Relaxed point defects in BaZnO2 (P3121)

Each is one defect in a periodic cell, named by the atoms that it adds and removes. Nearby atoms may have rearranged, and its site needn't be the most stable one. Unless it was free, the lattice is the bulk crystal's, which may come from another functional.

Ba in place of one O atom (Ba19O35Zn18, charge -4), loosely relaxed in r2SCAN:
72
Lattice="8.8199 5.0921 0 0 10.1843 0 0 0 13.4591" pbc="T T T"
Ba 7.774 13.454 0.001
Ba 1.96 3.611 0.133
Ba 4.812 8.329 0.11
O 0.559 5.941 0.17
O 3.953 10.765 0.21
O 6.742 5.633 0.254
Zn 7.63 7.123 1.056
Zn 4.706 12.328 1.066
Zn 1.574 7.185 1.196
O 3.336 7.222 1.79
O 0.479 2.251 1.945
Ba 7.644 10.119 2.034
O 6.387 12.336 1.997
Ba 2.058 10.341 2.098
O 3.495 2.96 2.334
O 6.268 7.789 2.324
O 0.408 8.357 2.335
Ba 4.907 5.306 2.389
O 1.355 5.135 2.871
Zn 1.789 3.298 3.246
Zn 7.635 13.17 3.367
Zn 5.354 8.699 3.98
O 3.388 9.571 4.157
O 6.648 4.359 4.294
Ba 2.147 7.26 4.258
Ba 7.914 6.746 4.396
Ba 4.609 12.021 4.44
O 1.999 1.997 4.603
Zn 0.267 4.855 4.588
O 8.061 11.814 4.717
O 4.662 6.562 4.805
Zn 1.985 10.307 5.512
Zn 5.416 5.025 5.717
O 4.42 3.575 6.54
Ba 6.915 10.43 6.466
O 1.94 8.144 6.733
Ba 8.157 13.7 6.712
Ba 1.757 3.251 6.931
Ba 4.486 8.065 6.937
O 4.061 10.662 7.02
O 6.624 5.543 7.212
O 0.51 5.41 7.65
Zn 7.567 7.254 7.622
Zn 4.642 12.281 7.848
Zn 1.577 6.877 8.125
O 6.424 12.181 8.632
Ba 2.09 10.149 8.817
O 0.418 2.031 9.021
O 3.291 6.943 9.045
Ba 4.951 4.977 9.065
O 3.416 2.763 9.296
O 6.24 7.73 9.382
O 0.478 8.175 9.362
Ba 7.797 9.802 9.454
Zn 7.535 13.037 10.028
Zn 1.739 2.89 10.244
Zn 4.578 7.916 10.263
O 3.701 9.499 10.895
O 6.629 4.29 10.974
O 0.946 4.431 11.108
Ba 7.871 6.584 11.216
Ba 4.832 11.881 11.244
Ba 1.824 6.921 11.312
O 7.419 11.589 11.452
O 4.423 6.518 11.685
O 1.687 1.621 11.769
Zn 2.485 10.182 12.34
Zn 5.372 5.046 12.396
Zn 8.267 10.125 12.362
O 4.539 3.503 13.096
O 7.467 8.556 13.058
O 1.548 8.761 13.163

Ba in place of one O atom (Ba19O35Zn18, charge -3, atomic moments summing to 0.4 μB), loosely relaxed in r2SCAN:
72
Lattice="8.8199 5.0921 0 0 10.1843 0 0 0 13.4591" pbc="T T T"
Ba 7.754 13.471 0.005
Ba 4.835 8.304 0.09
Ba 1.912 3.607 0.207
O 6.694 5.647 0.246
O 0.54 5.964 0.188
O 3.987 10.746 0.205
Zn 7.621 7.097 1.072
Zn 1.574 7.251 1.134
Zn 4.694 12.314 1.083
O 3.32 7.221 1.768
O 0.453 2.168 2.002
Ba 7.675 10.112 2.045
O 6.379 12.331 2.008
Ba 2.107 10.313 2.117
O 6.252 7.773 2.335
O 3.45 2.827 2.402
Ba 4.847 5.283 2.384
O 0.414 8.37 2.356
O 1.435 5.007 2.909
Zn 1.744 3.129 3.334
Zn 7.639 13.149 3.365
Zn 5.366 8.691 3.97
Ba 2.135 7.2 4.223
O 3.456 9.492 4.153
O 6.626 4.29 4.346
Ba 7.857 6.691 4.383
Ba 4.655 12.028 4.419
Zn 0.292 4.765 4.58
O 1.881 1.727 4.687
O 8.102 11.765 4.683
O 4.646 6.539 4.8
Zn 5.352 5.009 5.729
Zn 2.342 10.213 5.664
Ba 6.95 10.422 6.429
O 4.385 3.541 6.525
O 1.891 8.449 6.642
Ba 8.052 13.743 6.731
Ba 1.763 3.226 6.938
Ba 4.556 8.043 6.915
O 3.974 10.678 6.973
O 6.522 5.578 7.243
O 0.612 5.519 7.505
Zn 7.577 7.264 7.631
Zn 4.642 12.271 7.845
Zn 1.584 7.04 8.021
O 6.45 12.201 8.559
Ba 2.087 10.204 8.925
O 0.414 2.098 9.048
O 3.275 7.066 8.968
Ba 4.854 4.992 9.096
O 3.422 2.72 9.311
O 6.264 7.861 9.342
O 0.454 8.208 9.307
Ba 7.926 9.863 9.398
Zn 7.518 13.066 10.01
Zn 4.602 7.982 10.228
Zn 1.755 2.898 10.298
O 3.697 9.519 10.917
O 6.583 4.285 10.961
O 0.998 4.47 11.123
Ba 7.827 6.621 11.21
Ba 1.834 6.953 11.284
Ba 4.85 11.893 11.287
O 7.443 11.596 11.412
O 4.449 6.522 11.591
O 1.654 1.615 11.791
Zn 8.283 10.138 12.35
Zn 5.339 5.049 12.393
Zn 2.492 10.199 12.372
O 7.512 8.566 13.091
O 1.522 8.77 13.144
O 4.499 3.535 13.159
